Relaxed point defects in Hf3GaC2 (P63/mmc)

Each is one defect in a periodic cell, named by the atoms that it adds and removes. Nearby atoms may have rearranged, and its site needn't be the most stable one. Unless it was free, the lattice is the bulk crystal's, which may come from another functional.

Nb in place of one Hf atom (C36Ga18Hf53Nb), relaxed in r2SCAN:
108
Lattice="-9.8738 0 0 4.9369 -8.551 0 0 0 19.1883" pbc="T T T"
Hf -1.653 -8.547 0.014
Hf 1.653 -8.547 0.014
Hf -3.289 -5.699 0.004
Hf 0 -5.697 0.015
Hf 3.289 -5.699 0.004
Hf -4.937 -2.858 0.014
Hf -1.643 -2.852 0.015
Hf 1.643 -2.852 0.015
Hf 0 -0.002 0.004
C -3.307 -7.592 1.386
C 0 -7.596 1.398
C 3.307 -7.592 1.386
C -4.937 -4.769 1.386
C -1.647 -4.751 1.397
C 1.647 -4.751 1.397
C -6.586 -1.902 1.398
C -3.287 -1.902 1.398
C 0 -1.898 1.397
Nb -4.937 -6.651 2.475
Hf -1.655 -6.649 2.573
Hf 1.655 -6.649 2.573
Hf -6.58 -3.809 2.573
Hf -3.294 -3.809 2.573
Hf 0 -3.8 2.575
Hf -4.937 -0.95 2.562
Hf -8.234 -0.943 2.573
Hf -1.639 -0.943 2.573
Ga -4.937 -8.439 4.766
Ga -6.486 -5.757 4.766
Ga -3.388 -5.757 4.766
Ga 0 -5.719 4.793
Ga -8.213 -2.841 4.793
Ga -4.937 -2.842 4.799
Ga -1.661 -2.841 4.793
Ga -6.575 -0.004 4.799
Ga -3.299 -0.004 4.799
Hf -1.65 -6.653 7.024
Hf 1.65 -6.653 7.024
Hf -6.578 -3.803 7.024
Hf -3.296 -3.803 7.024
Hf 0 -3.8 7.024
Hf -4.937 -0.95 7.036
Hf -8.229 -0.945 7.024
Hf -1.645 -0.945 7.024
Hf -4.937 -6.651 7.057
C -3.288 -7.603 8.211
C 0 -7.598 8.2
C 3.288 -7.603 8.211
C -1.647 -4.751 8.193
C 1.647 -4.751 8.193
C -4.937 -4.747 8.211
C -6.585 -1.901 8.2
C -3.289 -1.901 8.2
C 0 -1.899 8.193
Hf -3.29 -5.7 9.592
Hf 0 -5.701 9.585
Hf 3.29 -5.7 9.592
Hf -4.937 -2.85 9.589
Hf -1.646 -2.85 9.585
Hf 1.646 -2.85 9.585
Hf -6.583 0 9.589
Hf -3.291 0 9.589
Hf 0 -0.002 9.592
C -4.937 -6.651 10.98
C -1.645 -6.651 10.975
C 1.645 -6.651 10.975
C -6.583 -3.8 10.975
C -3.291 -3.8 10.975
C 0 -3.8 10.972
C -8.228 -0.951 10.975
C -4.937 -0.95 10.976
C -1.646 -0.951 10.975
Hf 0 -7.6 12.149
Hf -1.644 -4.75 12.147
Hf 1.644 -4.75 12.147
Hf -6.583 -1.901 12.149
Hf -3.291 -1.901 12.149
Hf 0 -1.902 12.147
Hf -3.291 -7.601 12.15
Hf 3.291 -7.601 12.15
Hf -4.937 -4.75 12.15
Ga -3.288 -5.699 14.392
Ga 0 -5.699 14.392
Ga 3.288 -5.699 14.392
Ga -1.645 -2.851 14.392
Ga 1.645 -2.851 14.392
Ga -4.937 -2.846 14.394
Ga -6.579 -0.002 14.394
Ga -3.295 -0.002 14.394
Ga 0 -0.004 14.392
Hf -3.292 -7.601 16.636
Hf 0 -7.6 16.643
Hf 3.292 -7.601 16.636
Hf -4.937 -4.751 16.636
Hf -1.645 -4.75 16.639
Hf 1.645 -4.75 16.639
Hf -6.583 -1.9 16.643
Hf -3.291 -1.9 16.643
Hf 0 -1.9 16.639
C -4.937 -6.651 17.801
C -1.644 -6.651 17.809
C 1.644 -6.651 17.809
C -6.583 -3.799 17.809
C -3.291 -3.799 17.809
C 0 -3.8 17.812
C -8.227 -0.951 17.809
C -4.937 -0.95 17.816
C -1.647 -0.951 17.809

Nb in place of one Ga atom (C36Ga17Hf54Nb), relaxed in r2SCAN:
108
Lattice="-9.8738 0 0 4.9369 -8.551 0 0 0 19.1883" pbc="T T T"
Hf 0 -5.701 0.011
Hf -4.937 -2.85 0.007
C -3.286 -7.598 1.341
C 3.286 -7.598 1.341
C 0 -1.907 1.341
C 0 -7.599 1.398
C -1.644 -4.752 1.398
C 1.644 -4.752 1.398
C -4.937 -4.743 1.382
C -6.576 -1.904 1.382
C -3.298 -1.904 1.382
Hf -4.937 -6.661 2.531
Hf -8.237 -0.945 2.531
Hf -1.637 -0.945 2.531
Hf -1.665 -6.662 2.568
Hf 1.665 -6.662 2.568
Hf -6.59 -3.805 2.579
Hf -3.284 -3.805 2.579
Hf 0 -3.778 2.568
Hf -4.937 -0.942 2.579
Ga -6.488 -5.818 4.797
Ga -3.386 -5.818 4.797
Ga 0 -5.701 4.797
Ga -4.937 -2.85 4.797
Ga -8.283 -2.71 4.797
Ga -1.591 -2.71 4.797
Ga -6.731 -0.023 4.797
Ga -3.142 -0.023 4.797
Nb 0 0 4.797
Hf -1.665 -6.662 7.026
Hf 1.665 -6.662 7.026
Hf -6.59 -3.805 7.015
Hf -3.284 -3.805 7.015
Hf 0 -3.778 7.026
Hf -4.937 -0.942 7.015
Hf -4.937 -6.661 7.063
Hf -8.237 -0.945 7.063
Hf -1.637 -0.945 7.063
C 0 -7.599 8.196
C -1.644 -4.752 8.196
C 1.644 -4.752 8.196
C -4.937 -4.743 8.212
C -6.576 -1.904 8.212
C -3.298 -1.904 8.212
C -3.286 -7.598 8.253
C 3.286 -7.598 8.253
C 0 -1.907 8.253
Hf -3.289 -5.699 9.597
Hf 0 -5.701 9.583
Hf 3.289 -5.699 9.597
Hf -4.937 -2.85 9.587
Hf -1.646 -2.853 9.597
Hf 1.646 -2.853 9.597
Hf -6.58 0.001 9.597
Hf -3.294 0.001 9.597
Hf 0 0 9.622
C -4.937 -6.648 10.989
C -1.643 -6.649 10.983
C 1.643 -6.649 10.983
C -6.583 -3.801 10.983
C -3.291 -3.801 10.983
C 0 -3.803 10.983
C -8.226 -0.951 10.989
C -1.648 -0.951 10.989
C -4.937 -0.95 10.983
Hf -3.291 -7.601 12.161
Hf 0 -7.6 12.152
Hf 3.291 -7.601 12.161
Hf -1.645 -4.751 12.152
Hf 1.645 -4.751 12.152
Hf -4.937 -4.748 12.157
Hf -6.581 -1.901 12.157
Hf -3.293 -1.901 12.157
Hf 0 -1.901 12.161
Ga -6.581 -5.695 14.391
Ga -3.293 -5.695 14.391
Ga 0 -5.701 14.391
Ga -8.223 -2.851 14.391
Ga -4.937 -2.85 14.391
Ga -1.651 -2.851 14.391
Ga -6.579 -0.004 14.391
Ga -3.295 -0.004 14.391
Ga 0 0 14.391
Hf -3.291 -7.601 16.622
Hf 0 -7.6 16.63
Hf 3.291 -7.601 16.622
Hf -1.645 -4.751 16.63
Hf 1.645 -4.751 16.63
Hf -4.937 -4.748 16.626
Hf -6.581 -1.901 16.626
Hf -3.293 -1.901 16.626
Hf 0 -1.901 16.622
C -4.937 -6.648 17.793
C -1.643 -6.649 17.8
C 1.643 -6.649 17.8
C -6.583 -3.801 17.799
C -3.291 -3.801 17.799
C 0 -3.803 17.8
C -8.226 -0.951 17.793
C -1.648 -0.951 17.793
C -4.937 -0.95 17.799
Hf -3.289 -5.699 19.185
Hf 3.289 -5.699 19.185
Hf -1.646 -2.853 19.185
Hf 1.646 -2.853 19.185
Hf -6.58 0.001 19.185
Hf -3.294 0.001 19.185
Hf 0 0 19.16

Nb in place of one C atom (C35Ga18Hf54Nb), relaxed in r2SCAN:
108
Lattice="-9.8738 0 0 4.9369 -8.551 0 0 0 19.1883" pbc="T T T"
Hf -3.284 -5.712 0.005
Hf 3.289 -5.712 0.005
Hf -8.224 -2.847 0.008
Hf -4.934 -2.832 0.008
Hf -1.643 -2.847 0.009
C -3.287 -7.602 1.384
C 0.003 -7.598 1.373
C 3.292 -7.602 1.384
C -4.934 -4.748 1.384
C -1.642 -4.75 1.386
C 1.648 -4.75 1.387
C -6.579 -1.895 1.382
C -3.289 -1.896 1.382
C 0.003 -1.897 1.393
Hf -1.642 -6.65 2.55
Hf 1.648 -6.65 2.55
Hf -4.934 -0.941 2.541
Hf -4.934 -6.649 2.552
Hf -6.579 -3.799 2.553
Hf -3.289 -3.799 2.553
Hf 0.003 -3.802 2.556
Hf -8.223 -0.946 2.551
Hf -1.645 -0.946 2.551
Ga -4.934 -8.531 4.768
Ga -1.626 -8.535 4.763
Ga 1.631 -8.535 4.763
Ga -6.574 -5.704 4.767
Ga -3.294 -5.704 4.767
Ga 0.003 -5.704 4.768
Ga -8.219 -2.846 4.767
Ga -4.934 -2.834 4.762
Ga -1.65 -2.846 4.767
Hf -4.934 -6.638 6.992
Hf -1.634 -6.649 6.975
Hf 1.639 -6.649 6.975
Hf -6.577 -3.778 6.967
Hf -3.292 -3.778 6.967
Hf 0.003 -3.792 6.982
Hf -8.214 -0.938 6.974
Hf -4.934 -0.93 6.991
Hf -1.654 -0.937 6.974
C -6.582 -1.884 8.149
C -3.286 -1.885 8.15
C -3.296 -7.588 8.161
C 0.003 -7.586 8.162
C 3.301 -7.588 8.161
C -4.934 -4.744 8.155
C -1.648 -4.745 8.154
C 1.653 -4.745 8.154
C 0.003 -1.875 8.152
Hf -3.222 -5.661 9.489
Hf 0.003 -5.698 9.548
Hf 3.227 -5.661 9.489
Hf -8.23 -2.838 9.525
Hf -4.934 -2.821 9.514
Hf -1.639 -2.838 9.525
Hf 0.003 -0.054 9.506
Hf -1.648 -8.525 9.559
Hf 1.653 -8.525 9.559
C -1.67 -6.641 10.912
C 1.675 -6.641 10.912
C -6.586 -3.787 10.886
C -3.283 -3.787 10.886
C 0.003 -3.798 10.897
C -8.234 -0.939 10.91
C -4.934 -0.918 10.925
C -1.635 -0.939 10.91
Hf -4.935 -4.744 11.98
Hf -1.656 -4.729 12.073
Hf 1.661 -4.73 12.074
Hf -6.574 -1.899 12.072
Hf -3.294 -1.9 12.072
Hf 0.002 -1.922 12.069
Hf -3.262 -7.634 12.18
Hf 3.266 -7.633 12.18
Hf 0.002 -7.55 12.157
Nb -4.943 -6.014 14.274
Ga -4.937 -3.15 14.32
Ga -2.219 -6.287 14.38
Ga 2.21 -6.297 14.38
Ga 0 -5.038 14.356
Ga -8.174 -2.637 14.357
Ga -1.695 -2.637 14.357
Ga 0.003 -0.271 14.384
Ga -6.382 -0.232 14.361
Ga -3.496 -0.24 14.362
Hf -3.315 -7.603 16.608
Hf 0.003 -7.562 16.569
Hf 3.321 -7.603 16.607
Hf -6.574 -1.901 16.637
Hf -3.294 -1.902 16.638
Hf -4.934 -4.748 16.708
Hf -1.649 -4.732 16.654
Hf 1.655 -4.733 16.653
Hf 0.003 -1.926 16.655
C -1.651 -6.648 17.811
C 1.656 -6.648 17.811
C -6.579 -3.793 17.821
C -3.289 -3.793 17.821
C 0.003 -3.805 17.83
C -8.222 -0.958 17.81
C -1.647 -0.958 17.81
C -4.934 -0.926 17.792
C -4.934 -6.676 17.864
Hf -1.642 -8.541 19.165
Hf 1.648 -8.541 19.165
Hf 0.003 -5.706 19.18
Hf 0.003 -0.005 19.184
